Relaxed surfaces of LiCsSn2 (Fd-3m)

Miller indices refer to the conventional cell with roughly a = 13.2 Å. A slab's termination, or an adsorbate's site, needn't be the most stable one. Unless it was free, the lattice is the bulk crystal's, which may come from another functional.

A (331) slab (16 Cs, 16 Li and 32 Sn atoms), relaxed in r2SCAN+rVV10 with the first 30 atoms held:
64
Lattice="9.4381 0 0 4.719 20.5698 0 0 0 30.2212" pbc="T T F"
Li 2.36 4.872 12.845
Cs 7.079 4.872 12.845
Li 4.719 15.157 12.845
Li 9.438 15.157 12.845
Sn 5.587 12.506 13.47
Sn 8.57 12.506 13.47
Sn 11.798 16.096 14.156
Sn 2.36 2.42 14.314
Cs 4.719 8.661 14.376
Cs 9.438 8.661 14.376
Sn 7.079 14.902 14.438
Cs 7.079 18.946 14.376
Li 11.798 18.946 14.376
Sn 7.079 1.226 14.596
Sn 3.851 4.816 15.282
Sn 10.306 4.816 15.282
Li 4.719 2.165 15.907
Li 9.438 2.165 15.907
Li 7.079 12.45 15.907
Cs 11.798 12.45 15.907
Sn 10.306 20.084 16.532
Sn 13.289 20.084 16.532
Sn 2.36 3.105 17.218
Li 2.36 5.954 17.438
Cs 7.079 5.954 17.438
Sn 7.079 9.999 17.376
Cs 4.719 16.239 17.438
Cs 9.438 16.239 17.438
Sn 7.079 1.91 17.5
Sn 2.36 8.804 17.658
Li 2.36 4.112 8.041
Sn 7.079 7.648 8.319
Sn 2.36 6.764 8.534
Sn 5.614 10.06 9.22
Sn 8.543 10.06 9.22
Cs 7.079 17.179 9.786
Li 4.779 7.433 9.937
Li 9.378 7.433 9.937
Sn 3.861 4.786 10.365
Sn 10.296 4.786 10.365
Cs 11.798 11.687 10.596
Sn 11.798 15.638 11.147
Sn 7.079 8.41 11.282
Sn 2.36 7.168 11.407
Li 7.079 11.245 11.383
Sn 7.079 14.085 11.505
Cs 4.757 1.207 11.566
Cs 9.4 1.207 11.566
Sn 10.311 17.92 12.215
Sn 13.284 17.92 12.215
Sn 5.609 12.467 18.375
Sn 8.548 12.467 18.375
Cs 7.079 20.243 18.726
Li 11.798 20.057 18.999
Li 4.815 9.756 19.082
Li 9.342 9.756 19.082
Sn 3.892 7.051 19.544
Sn 10.265 7.051 19.544
Cs 4.723 3.418 20.11
Cs 9.434 3.418 20.11
Sn 7.079 10.875 20.367
Sn 2.36 9.375 20.569
Cs 11.798 12.965 20.694
Li 2.36 7.022 21.883

A (331) slab (16 Cs, 16 Li and 32 Sn atoms), relaxed in r2SCAN+rVV10 with the first 30 atoms held:
64
Lattice="9.4381 0 0 4.719 20.5698 0 0 0 30.2212" pbc="T T F"
Li 2.36 4.872 12.845
Cs 7.079 4.872 12.845
Li 4.719 15.157 12.845
Li 9.438 15.157 12.845
Sn 5.587 12.506 13.47
Sn 8.57 12.506 13.47
Sn 11.798 16.096 14.156
Sn 2.36 2.42 14.314
Cs 4.719 8.661 14.376
Cs 9.438 8.661 14.376
Sn 7.079 14.902 14.438
Cs 7.079 18.946 14.376
Li 11.798 18.946 14.376
Sn 7.079 1.226 14.596
Sn 3.851 4.816 15.282
Sn 10.306 4.816 15.282
Li 4.719 2.165 15.907
Li 9.438 2.165 15.907
Li 7.079 12.45 15.907
Cs 11.798 12.45 15.907
Sn 10.306 20.084 16.532
Sn 13.289 20.084 16.532
Sn 2.36 3.105 17.218
Li 2.36 5.954 17.438
Cs 7.079 5.954 17.438
Sn 7.079 9.999 17.376
Cs 4.719 16.239 17.438
Cs 9.438 16.239 17.438
Sn 7.079 1.91 17.5
Sn 2.36 8.804 17.658
Sn 7.079 8.104 7.988
Li 2.36 3.861 8.109
Sn 2.36 6.531 8.433
Sn 5.492 10.039 9.383
Sn 8.665 10.039 9.383
Li 4.874 7.232 9.667
Li 9.283 7.232 9.667
Cs 7.079 17.164 9.798
Sn 3.858 4.691 10.367
Sn 10.299 4.691 10.367
Cs 11.798 11.83 10.751
Sn 11.798 15.677 11.131
Sn 7.079 8.411 11.232
Sn 2.36 7.123 11.277
Li 7.079 11.207 11.467
Sn 7.079 14.036 11.475
Cs 4.762 1.167 11.581
Cs 9.395 1.167 11.581
Sn 10.307 17.925 12.233
Sn 13.288 17.925 12.233
Sn 5.607 12.466 18.363
Sn 8.551 12.466 18.363
Cs 7.079 20.246 18.73
Li 11.798 20.053 19
Li 4.817 9.757 19.087
Li 9.34 9.757 19.087
Sn 3.891 7.053 19.543
Sn 10.266 7.053 19.543
Cs 4.723 3.412 20.113
Cs 9.434 3.412 20.113
Sn 7.079 10.897 20.367
Sn 2.36 9.377 20.568
Cs 11.798 12.97 20.695
Li 2.36 7.025 21.884

A (221) slab (20 Cs, 20 Li and 40 Sn atoms), relaxed in r2SCAN+rVV10 with the first 43 atoms held:
80
Lattice="9.4381 0 0 0 28.3142 0 0 0 30.2261" pbc="T T F"
Sn 7.079 23.677 12.639
Sn 5.587 13.163 12.933
Sn 8.57 13.163 12.933
Sn 2.36 22.519 13.048
Li 2.36 5.506 13.138
Cs 7.079 5.506 13.138
Li 2.36 19.663 13.138
Cs 7.079 19.663 13.138
Sn 2.36 16.806 13.227
Sn 5.587 26.163 13.342
Sn 8.57 26.163 13.342
Sn 7.079 15.649 13.636
Cs 0 9.438 14.25
Cs 4.719 9.438 14.25
Li 0 23.595 14.25
Li 4.719 23.595 14.25
Sn 2.36 3.227 14.864
Sn 0.868 21.028 15.158
Sn 3.851 21.028 15.158
Sn 7.079 2.07 15.273
Cs 2.36 13.371 15.362
Li 7.079 13.371 15.362
Cs 2.36 27.528 15.362
Li 7.079 27.528 15.362
Sn 7.079 24.671 15.452
Sn 0.868 5.714 15.567
Sn 3.851 5.714 15.567
Sn 2.36 23.514 15.861
Li 0 3.146 16.475
Li 4.719 3.146 16.475
Cs 0 17.303 16.475
Cs 4.719 17.303 16.475
Sn 7.079 11.092 17.088
Sn 5.587 0.579 17.382
Sn 8.57 0.579 17.382
Sn 2.36 9.935 17.497
Li 2.36 7.079 17.587
Cs 7.079 7.079 17.587
Li 2.36 21.236 17.587
Cs 7.079 21.236 17.587
Sn 2.36 4.222 17.677
Sn 5.587 13.579 17.792
Sn 8.57 13.579 17.792
Sn 7.079 8.885 7.969
Cs 7.079 5.228 8.158
Sn 2.36 6.551 8.457
Li 2.36 3.816 8.626
Li 0.068 8.017 9.544
Li 4.651 8.017 9.544
Sn 5.584 10.763 9.585
Sn 8.573 10.763 9.585
Sn 2.36 16.11 10.249
Cs 2.36 12.416 10.365
Sn 7.079 13.647 10.386
Sn 0.844 5.044 10.63
Sn 3.875 5.044 10.63
Sn 7.079 8.555 11.009
Sn 2.36 7.516 11.248
Sn 0.842 18.393 11.17
Sn 3.877 18.393 11.17
Li 4.746 15.646 11.746
Li 9.411 15.646 11.746
Li 7.079 11.096 11.947
Cs 0.016 1.507 12.291
Cs 4.703 1.507 12.291
Sn 7.079 3.08 18.107
Cs 4.782 25.2 18.289
Cs 9.375 25.2 18.289
Li 4.785 11.052 18.766
Li 9.372 11.052 18.766
Cs 2.36 0.944 19.586
Sn 0.854 8.41 19.607
Sn 3.865 8.41 19.607
Li 7.079 0.837 19.84
Sn 7.079 12.419 19.941
Sn 2.36 10.966 20.289
Cs 0.049 4.781 20.616
Cs 4.67 4.781 20.616
Cs 7.079 9.387 21.824
Li 2.36 8.746 21.931

A (211) slab (16 Cs, 16 Li and 32 Sn atoms), relaxed in r2SCAN+rVV10 with the first 29 atoms held:
64
Lattice="9.4381 0 0 0 23.1185 0 0 0 29.0006" pbc="T T F"
Sn 2.36 0.864 12.637
Cs 2.36 7.706 12.637
Li 7.079 7.706 12.637
Sn 2.36 14.549 12.637
Li 2.36 19.265 12.637
Cs 7.079 19.265 12.637
Sn 0.868 21.546 13.498
Sn 3.851 21.546 13.498
Sn 7.079 13.84 13.639
Cs 0 3.853 13.999
Cs 4.719 3.853 13.999
Li 0 15.412 13.999
Li 4.719 15.412 13.999
Sn 2.36 16.985 14.359
Sn 5.587 9.278 14.5
Sn 8.57 9.278 14.5
Li 2.36 0 15.362
Cs 7.079 0 15.362
Sn 7.079 6.842 15.362
Cs 2.36 11.559 15.362
Li 7.079 11.559 15.362
Sn 7.079 16.276 15.362
Sn 5.587 13.84 16.223
Sn 8.57 13.84 16.223
Sn 2.36 6.134 16.364
Li 0 7.706 16.724
Li 4.719 7.706 16.724
Cs 0 19.265 16.724
Cs 4.719 19.265 16.724
Sn 7.683 6.301 8.207
Li 5.538 7.963 8.196
Sn 8.488 1.547 9.141
Sn 5.581 1.56 9.189
Cs 2.279 3.527 9.295
Li 7.027 3.971 9.914
Sn 7.626 8.766 9.951
Sn 7.045 22.272 10.083
Cs 9.035 13.6 10.224
Sn 5.677 6.451 10.565
Sn 8.66 6.188 10.906
Sn 2.369 21.557 10.87
Li 9.426 0.027 11.337
Li 4.73 0.043 11.389
Cs 5.088 11.49 11.41
Sn 3.832 16.923 11.706
Sn 0.906 16.962 11.735
Sn 7.083 1.642 11.822
Sn 7.06 9.266 17.086
Sn 3.859 1.331 17.367
Sn 0.854 1.341 17.46
Cs 2.354 15.411 17.679
Li 7.09 15.32 18.085
Li 2.328 3.644 18.2
Cs 7.045 3.676 18.181
Sn 2.355 8.532 18.161
Sn 2.48 22.055 18.29
Sn 0.847 6.018 18.919
Sn 3.829 6.009 18.935
Cs 4.791 11.425 19.135
Cs 9.343 11.42 19.124
Li 0.379 23.061 19.853
Sn 2.66 1.401 20.011
Cs 7.056 7.403 20.369
Li 2.333 7.491 20.752

A (211) slab (16 Cs, 16 Li and 32 Sn atoms), relaxed in r2SCAN+rVV10 with the first 29 atoms held:
64
Lattice="9.4381 0 0 0 23.1185 0 0 0 29.0006" pbc="T T F"
Sn 2.36 0.864 12.637
Cs 2.36 7.706 12.637
Li 7.079 7.706 12.637
Sn 2.36 14.549 12.637
Li 2.36 19.265 12.637
Cs 7.079 19.265 12.637
Sn 0.868 21.546 13.498
Sn 3.851 21.546 13.498
Sn 7.079 13.84 13.639
Cs 0 3.853 13.999
Cs 4.719 3.853 13.999
Li 0 15.412 13.999
Li 4.719 15.412 13.999
Sn 2.36 16.985 14.359
Sn 5.587 9.278 14.5
Sn 8.57 9.278 14.5
Li 2.36 0 15.362
Cs 7.079 0 15.362
Sn 7.079 6.842 15.362
Cs 2.36 11.559 15.362
Li 7.079 11.559 15.362
Sn 7.079 16.276 15.362
Sn 5.587 13.84 16.223
Sn 8.57 13.84 16.223
Sn 2.36 6.134 16.364
Li 0 7.706 16.724
Li 4.719 7.706 16.724
Cs 0 19.265 16.724
Cs 4.719 19.265 16.724
Sn 7.525 6.238 8.195
Li 5.4 7.921 8.227
Sn 5.651 1.454 9.028
Sn 8.517 1.678 9.207
Cs 2.383 3.518 9.294
Li 6.89 3.955 9.947
Sn 7.536 8.726 9.91
Sn 7.023 22.267 10.095
Cs 8.986 13.708 10.199
Sn 5.604 6.424 10.608
Sn 8.601 6.168 10.866
Sn 2.331 21.554 10.874
Li 9.43 0.014 11.328
Li 4.684 0.077 11.329
Cs 5.079 11.496 11.415
Sn 3.838 16.924 11.71
Sn 0.914 16.969 11.734
Sn 7.108 1.612 11.806
Sn 7.064 9.262 17.085
Sn 3.862 1.349 17.345
Sn 0.86 1.35 17.459
Cs 2.355 15.408 17.676
Sn 2.356 8.543 18.141
Li 7.091 15.332 18.081
Li 2.331 3.658 18.214
Cs 7.041 3.687 18.201
Sn 2.496 22.065 18.276
Sn 0.851 6.038 18.924
Sn 3.828 6.034 18.942
Cs 4.796 11.418 19.142
Cs 9.344 11.415 19.131
Li 0.404 23.065 19.853
Sn 2.69 1.399 20.001
Cs 7.057 7.414 20.393
Li 2.333 7.544 20.752

A (310) slab (20 Cs, 20 Li and 40 Sn atoms), relaxed in r2SCAN+rVV10 with the first 32 atoms held:
80
Lattice="13.3475 0 0 0 21.1042 0 0 0 28.2663" pbc="T T F"
Sn 3.951 7.107 12.302
Sn 2.723 17.66 12.302
Sn 7.287 3.554 12.411
Sn 12.734 14.106 12.411
Cs 0 6.331 12.69
Li 6.674 6.331 12.69
Li 0 16.883 12.69
Cs 6.674 16.883 12.69
Sn 6.06 9.109 12.969
Sn 0.614 19.661 12.969
Sn 9.397 5.555 13.078
Sn 10.624 16.107 13.078
Li 3.337 9.497 13.745
Cs 10.011 9.497 13.745
Li 3.337 20.049 13.745
Cs 10.011 20.049 13.745
Sn 9.397 2.887 14.412
Sn 10.624 13.439 14.412
Sn 0.614 9.885 14.521
Sn 6.06 20.437 14.521
Cs 0 2.11 14.8
Li 6.674 2.11 14.8
Li 0 12.663 14.8
Cs 6.674 12.663 14.8
Sn 7.287 4.888 15.079
Sn 12.734 15.44 15.079
Sn 3.951 1.334 15.188
Sn 2.723 11.886 15.188
Cs 3.337 5.276 15.855
Li 10.011 5.276 15.855
Cs 3.337 15.828 15.855
Li 10.011 15.828 15.855
Li 7.312 14.101 7.752
Sn 12.591 1.483 8.035
Sn 7.737 11.431 8.066
Li 13.293 4.102 8.323
Cs 6.879 4.416 8.733
Sn 9.863 13.446 8.656
Sn 10.61 3.598 8.787
Cs 10.918 17.069 9.242
Cs 9.517 7.557 9.419
Sn 10.604 0.926 10.055
Sn 5.879 7.791 10.243
Sn 0.864 18.352 10.219
Sn 9.384 11.216 10.441
Li 0.074 0.024 10.459
Li 6.518 10.618 10.525
Cs 13.282 11.016 10.463
Sn 7.355 13.382 10.465
Cs 6.698 0.128 10.806
Sn 12.773 2.867 10.798
Sn 3.833 9.71 10.96
Sn 2.838 20.315 11.001
Cs 3.275 13.676 11.449
Li 10.076 3.231 11.604
Li 9.967 13.747 11.582
Cs 3.295 3.022 11.682
Sn 12.784 5.602 16.386
Sn 7.165 16.207 16.429
Cs 6.648 8.279 16.538
Sn 2.749 9.154 16.5
Sn 3.962 19.741 16.531
Cs 0.032 18.648 16.671
Li 6.676 18.978 17.039
Li 0.001 8.379 17.118
Sn 6.051 0.677 17.228
Sn 0.671 11.18 17.219
Sn 9.276 17.939 17.622
Cs 9.742 0.658 17.755
Li 3.417 0.971 17.918
Sn 10.758 7.199 17.881
Li 3.267 11.497 17.926
Cs 10.581 11.834 18.067
Sn 11.316 4.237 18.479
Sn 8.802 15.076 18.512
Cs 7.464 4.024 18.691
Sn 0.112 6.245 19.12
Sn 6.697 17.106 19.157
Li 9.186 17.134 20.302
Li 11.128 6.205 20.474

A (310) slab (20 Cs, 20 Li and 40 Sn atoms), relaxed in r2SCAN+rVV10 with the first 36 atoms held:
80
Lattice="13.3475 0 0 0 21.1042 0 0 0 29.0425" pbc="T T F"
Li 3.337 1.055 12.411
Cs 10.011 1.055 12.411
Li 3.337 11.607 12.411
Cs 10.011 11.607 12.411
Sn 10.624 4.997 13.078
Sn 9.397 15.549 13.078
Sn 0.614 1.443 13.187
Sn 6.06 11.995 13.187
Li 0 4.221 13.466
Cs 6.674 4.221 13.466
Cs 0 14.773 13.466
Li 6.674 14.773 13.466
Sn 12.734 6.998 13.745
Sn 7.287 17.55 13.745
Sn 2.723 3.445 13.854
Sn 3.951 13.997 13.854
Cs 3.337 7.386 14.521
Li 10.011 7.386 14.521
Cs 3.337 17.939 14.521
Li 10.011 17.939 14.521
Sn 2.723 0.776 15.188
Sn 3.951 11.328 15.188
Sn 7.287 7.775 15.297
Sn 12.734 18.327 15.297
Li 0 0 15.576
Cs 6.674 0 15.576
Cs 0 10.552 15.576
Li 6.674 10.552 15.576
Sn 0.614 2.778 15.855
Sn 6.06 13.33 15.855
Sn 9.397 9.776 15.965
Sn 10.624 20.328 15.965
Li 3.337 3.166 16.632
Cs 10.011 3.166 16.632
Li 3.337 13.718 16.632
Cs 10.011 13.718 16.632
Li 2.928 9.899 7.874
Sn 5.832 20.383 8.738
Sn 0.395 9.929 8.878
Li 6.551 1.888 9.003
Li 0.017 12.656 9.078
Sn 3.861 1.399 9.508
Cs 0.142 2.218 9.535
Sn 2.668 12.033 9.555
Cs 3.896 15.659 10.15
Li 9.99 15.963 10.351
Cs 2.901 5.239 10.461
Sn 2.679 9.303 10.714
Sn 3.867 19.868 10.8
Sn 12.555 5.647 11.003
Sn 7.355 16.241 11.048
Li 6.685 19.047 11.174
Li 13.255 8.399 11.299
Sn 6.044 0.723 11.494
Cs 6.763 8.76 11.546
Sn 0.592 11.242 11.534
Sn 10.542 7.611 11.72
Cs 13.32 19.153 11.718
Sn 9.411 18.287 11.781
Sn 0.498 14.085 17.103
Sn 6.092 3.544 17.176
Sn 9.387 7.03 17.269
Sn 10.541 17.718 17.312
Cs 0.025 6.147 17.371
Cs 6.707 16.532 17.631
Li 6.593 6.259 17.824
Li 13.251 16.866 17.78
Sn 7.322 9.072 17.969
Sn 12.554 19.691 18.028
Sn 3.886 5.306 18.338
Sn 2.552 15.796 18.394
Cs 2.91 19.775 18.605
Li 9.926 9.374 18.703
Cs 3.882 9.46 19.065
Sn 4.341 2.433 19.232
Sn 2.113 12.857 19.161
Cs 0.592 2.012 19.581
Sn 13.325 14.86 19.846
Sn 6.19 4.496 20.042
Li 2.452 14.844 21.04

A (310) slab (20 Cs, 20 Li and 40 Sn atoms), relaxed in r2SCAN+rVV10 with the first 36 atoms held:
80
Lattice="13.3475 0 0 0 21.1042 0 0 0 29.0425" pbc="T T F"
Li 3.337 1.055 12.411
Cs 10.011 1.055 12.411
Li 3.337 11.607 12.411
Cs 10.011 11.607 12.411
Sn 10.624 4.997 13.078
Sn 9.397 15.549 13.078
Sn 0.614 1.443 13.187
Sn 6.06 11.995 13.187
Li 0 4.221 13.466
Cs 6.674 4.221 13.466
Cs 0 14.773 13.466
Li 6.674 14.773 13.466
Sn 12.734 6.998 13.745
Sn 7.287 17.55 13.745
Sn 2.723 3.445 13.854
Sn 3.951 13.997 13.854
Cs 3.337 7.386 14.521
Li 10.011 7.386 14.521
Cs 3.337 17.939 14.521
Li 10.011 17.939 14.521
Sn 2.723 0.776 15.188
Sn 3.951 11.328 15.188
Sn 7.287 7.775 15.297
Sn 12.734 18.327 15.297
Li 0 0 15.576
Cs 6.674 0 15.576
Cs 0 10.552 15.576
Li 6.674 10.552 15.576
Sn 0.614 2.778 15.855
Sn 6.06 13.33 15.855
Sn 9.397 9.776 15.965
Sn 10.624 20.328 15.965
Li 3.337 3.166 16.632
Cs 10.011 3.166 16.632
Li 3.337 13.718 16.632
Cs 10.011 13.718 16.632
Li 2.814 10.01 7.863
Sn 5.846 20.409 8.751
Sn 0.3 10.053 8.922
Li 6.569 1.912 9.029
Li 13.246 12.804 9.274
Sn 3.878 1.424 9.524
Cs 0.157 2.217 9.526
Sn 2.576 12.108 9.605
Cs 3.899 15.695 10.129
Li 10.049 15.926 10.358
Cs 2.899 5.268 10.454
Sn 2.644 9.337 10.674
Sn 3.874 19.884 10.804
Sn 12.555 5.647 11.005
Sn 7.374 16.238 11.04
Li 6.694 19.047 11.181
Li 13.246 8.409 11.282
Sn 6.052 0.73 11.514
Cs 6.753 8.772 11.525
Sn 0.58 11.237 11.623
Sn 10.538 7.607 11.72
Cs 13.313 19.129 11.697
Sn 9.42 18.278 11.779
Sn 0.497 14.091 17.123
Sn 6.082 3.549 17.183
Sn 9.391 7.032 17.271
Sn 10.546 17.722 17.318
Cs 0.018 6.151 17.367
Cs 6.706 16.533 17.616
Li 6.606 6.266 17.833
Li 13.261 16.876 17.778
Sn 7.323 9.073 17.97
Sn 12.558 19.695 18.028
Sn 3.891 5.323 18.319
Sn 2.563 15.813 18.383
Cs 2.911 19.773 18.606
Li 9.924 9.374 18.707
Cs 3.883 9.499 19.048
Sn 4.324 2.448 19.245
Sn 2.126 12.886 19.181
Cs 0.569 1.995 19.575
Sn -0.001 14.897 19.864
Sn 6.167 4.501 20.059
Li 2.481 14.889 21.04

A (221) slab (20 Cs, 20 Li and 40 Sn atoms), relaxed in r2SCAN+rVV10 with the first 43 atoms held:
80
Lattice="9.4381 0 0 0 28.3142 0 0 0 30.2261" pbc="T T F"
Sn 7.079 23.677 12.639
Sn 5.587 13.163 12.933
Sn 8.57 13.163 12.933
Sn 2.36 22.519 13.048
Li 2.36 5.506 13.138
Cs 7.079 5.506 13.138
Li 2.36 19.663 13.138
Cs 7.079 19.663 13.138
Sn 2.36 16.806 13.227
Sn 5.587 26.163 13.342
Sn 8.57 26.163 13.342
Sn 7.079 15.649 13.636
Cs 0 9.438 14.25
Cs 4.719 9.438 14.25
Li 0 23.595 14.25
Li 4.719 23.595 14.25
Sn 2.36 3.227 14.864
Sn 0.868 21.028 15.158
Sn 3.851 21.028 15.158
Sn 7.079 2.07 15.273
Cs 2.36 13.371 15.362
Li 7.079 13.371 15.362
Cs 2.36 27.528 15.362
Li 7.079 27.528 15.362
Sn 7.079 24.671 15.452
Sn 0.868 5.714 15.567
Sn 3.851 5.714 15.567
Sn 2.36 23.514 15.861
Li 0 3.146 16.475
Li 4.719 3.146 16.475
Cs 0 17.303 16.475
Cs 4.719 17.303 16.475
Sn 7.079 11.092 17.088
Sn 5.587 0.579 17.382
Sn 8.57 0.579 17.382
Sn 2.36 9.935 17.497
Li 2.36 7.079 17.587
Cs 7.079 7.079 17.587
Li 2.36 21.236 17.587
Cs 7.079 21.236 17.587
Sn 2.36 4.222 17.677
Sn 5.587 13.579 17.792
Sn 8.57 13.579 17.792
Sn 7.079 8.425 7.923
Cs 7.079 4.761 8.129
Sn 2.36 6.308 8.516
Sn 5.507 10.426 9.211
Sn 8.65 10.426 9.211
Li 0.033 7.682 9.644
Li 4.686 7.682 9.644
Cs 2.36 12.295 10.286
Sn 2.36 16.065 10.308
Sn 0.867 5.02 10.696
Sn 3.853 5.02 10.696
Sn 7.079 14.508 10.725
Cs 2.36 25.303 10.848
Sn 7.079 8.761 11.083
Sn 0.871 18.435 11.137
Sn 3.849 18.435 11.137
Li 7.079 11.592 11.222
Sn 2.36 7.564 11.313
Li 4.722 15.76 11.909
Li 9.435 15.76 11.909
Cs -0.001 1.656 12.319
Cs 4.72 1.656 12.319
Sn 7.079 3.056 18.115
Cs 4.789 25.187 18.363
Cs 9.369 25.187 18.363
Li 4.725 11.042 18.709
Li 9.433 11.042 18.709
Cs 2.36 0.977 19.605
Sn 0.852 8.474 19.617
Sn 3.867 8.474 19.617
Li 7.079 0.775 19.836
Sn 7.079 11.975 19.922
Li 7.079 14.679 19.918
Sn 2.36 11.045 20.23
Cs 0.018 4.929 20.519
Cs 4.701 4.929 20.519
Li 2.36 8.958 21.937

A (221) slab (20 Cs, 20 Li and 40 Sn atoms), relaxed in r2SCAN+rVV10 with the first 43 atoms held:
80
Lattice="9.4381 0 0 0 28.3142 0 0 0 30.2261" pbc="T T F"
Sn 7.079 23.677 12.639
Sn 5.587 13.163 12.933
Sn 8.57 13.163 12.933
Sn 2.36 22.519 13.048
Li 2.36 5.506 13.138
Cs 7.079 5.506 13.138
Li 2.36 19.663 13.138
Cs 7.079 19.663 13.138
Sn 2.36 16.806 13.227
Sn 5.587 26.163 13.342
Sn 8.57 26.163 13.342
Sn 7.079 15.649 13.636
Cs 0 9.438 14.25
Cs 4.719 9.438 14.25
Li 0 23.595 14.25
Li 4.719 23.595 14.25
Sn 2.36 3.227 14.864
Sn 0.868 21.028 15.158
Sn 3.851 21.028 15.158
Sn 7.079 2.07 15.273
Cs 2.36 13.371 15.362
Li 7.079 13.371 15.362
Cs 2.36 27.528 15.362
Li 7.079 27.528 15.362
Sn 7.079 24.671 15.452
Sn 0.868 5.714 15.567
Sn 3.851 5.714 15.567
Sn 2.36 23.514 15.861
Li 0 3.146 16.475
Li 4.719 3.146 16.475
Cs 0 17.303 16.475
Cs 4.719 17.303 16.475
Sn 7.079 11.092 17.088
Sn 5.587 0.579 17.382
Sn 8.57 0.579 17.382
Sn 2.36 9.935 17.497
Li 2.36 7.079 17.587
Cs 7.079 7.079 17.587
Li 2.36 21.236 17.587
Cs 7.079 21.236 17.587
Sn 2.36 4.222 17.677
Sn 5.587 13.579 17.792
Sn 8.57 13.579 17.792
Sn 7.079 8.314 7.974
Cs 7.079 4.672 8.137
Sn 2.36 6.295 8.518
Sn 5.526 10.401 9.16
Sn 8.631 10.401 9.16
Li 0.019 7.67 9.654
Li 4.7 7.67 9.654
Cs 2.36 12.245 10.252
Sn 2.36 16.045 10.317
Sn 0.864 5.015 10.702
Sn 3.855 5.015 10.702
Sn 7.079 14.572 10.752
Cs 2.36 25.294 10.837
Sn 7.079 8.763 11.09
Li 7.079 11.637 11.145
Sn 0.872 18.427 11.131
Sn 3.847 18.427 11.131
Sn 2.36 7.561 11.308
Li 4.722 15.766 11.932
Li 9.435 15.766 11.932
Cs 0.003 1.654 12.321
Cs 4.716 1.654 12.321
Sn 7.079 3.057 18.115
Cs 4.787 25.191 18.349
Cs 9.37 25.191 18.349
Li 4.723 11.044 18.711
Li 9.435 11.044 18.711
Cs 2.36 0.983 19.593
Sn 0.851 8.473 19.615
Sn 3.868 8.473 19.615
Li 7.079 0.788 19.838
Sn 7.079 11.969 19.921
Li 7.079 14.673 19.919
Sn 2.36 11.04 20.233
Cs 0.019 4.929 20.523
Cs 4.7 4.929 20.523
Li 2.36 8.949 21.935

A (111) slab (8 Cs, 8 Li and 16 Sn atoms), relaxed in r2SCAN+rVV10 with the first 12 atoms held:
32
Lattice="9.4381 0 0 -4.719 8.1736 0 0 0 29.5115" pbc="T T F"
Li 0 0 12.043
Li 4.719 0 12.043
Li -2.36 4.087 12.043
Cs 2.36 4.087 12.043
Sn 7.079 1.362 12.907
Sn 2.36 0.36 13.615
Sn -0.868 5.95 13.615
Sn 5.587 5.95 13.615
Cs 0 2.725 15.896
Cs 4.719 2.725 15.896
Li -2.36 6.811 15.896
Cs 2.36 6.811 15.896
Li 7.079 1.362 8.131
Cs 2.36 1.264 8.43
Cs -0.085 5.498 8.43
Cs 4.804 5.498 8.43
Sn -0.871 2.222 10.428
Sn 5.59 2.222 10.428
Sn 2.36 7.817 10.428
Sn -2.36 6.811 11.174
Sn -2.36 5.072 18.095
Sn -3.866 7.681 18.095
Sn -0.853 7.681 18.095
Sn 2.36 4.087 18.679
Li 2.36 1.367 19.645
Li 0.005 5.446 19.645
Li 4.715 5.446 19.645
Cs 7.079 1.362 20.52
Sn -2.36 6.811 20.551
Sn 0.896 3.242 21.2
Sn 3.823 3.242 21.2
Sn 2.36 5.777 21.2

A (210) slab (16 Cs, 16 Li and 32 Sn atoms), relaxed in r2SCAN+rVV10 with the first 20 atoms held:
64
Lattice="13.3475 0 0 -6.6737 14.9229 0 0 0 28.1641" pbc="T T F"
Sn 3.951 0.669 12.118
Sn 7.287 4.202 12.513
Sn 0.614 9.228 12.667
Sn -2.723 12.762 13.061
Cs 3.337 4.477 13.336
Li 10.011 4.477 13.336
Li 0 11.938 13.336
Cs 6.674 11.938 13.336
Sn 2.723 11.115 13.61
Sn -0.614 14.648 14.005
Sn -0.614 4.751 14.159
Sn 2.723 8.285 14.554
Li 3.337 0 14.828
Cs 10.011 0 14.828
Li 0 7.461 14.828
Cs 6.674 7.461 14.828
Sn -2.723 6.638 15.103
Sn 0.614 10.172 15.497
Sn 0.614 0.274 15.651
Sn 10.624 3.808 16.046
Sn 5.709 7.586 7.995
Cs 3.957 2.804 8.639
Li 6.281 10.359 8.73
Sn -4.362 11.497 8.651
Li 10.029 2.968 8.999
Sn 3.579 9.309 8.991
Cs -0.255 10.577 9.019
Sn 7.13 13.158 9.523
Sn 7.412 3.199 9.705
Sn 3.805 6.561 10.022
Li 6.671 5.956 10.119
Cs 3.149 13.108 10.253
Li -3.492 13.493 10.421
Cs -0.029 6.171 10.634
Sn 9.437 5.144 10.656
Sn 5.833 8.557 10.907
Sn -0.675 13.719 11.136
Sn 9.472 2.277 11.664
Cs -3.601 8.947 11.676
Li 6.728 1.444 11.829
Li 3.242 8.853 11.787
Cs 0.062 1.464 12.038
Cs 6.736 3.013 16.126
Li 0.054 3.033 16.335
Li 3.242 10.547 16.377
Sn 2.799 2.2 16.5
Cs -3.601 10.453 16.488
Sn -0.675 5.681 17.028
Sn 5.833 10.843 17.257
Cs -0.029 13.229 17.53
Sn -3.91 14.255 17.508
Li 9.855 5.906 17.743
Cs 3.149 6.292 17.911
Li 6.671 13.443 18.045
Sn 3.805 12.839 18.142
Sn 0.739 1.278 18.459
Sn 7.13 6.242 18.641
Cs -0.255 8.823 19.145
Li 3.356 1.509 19.165
Sn 3.579 10.091 19.174
Li 6.281 9.041 19.434
Cs 10.631 1.673 19.525
Sn 8.985 7.903 19.513
Sn 5.709 11.814 20.169
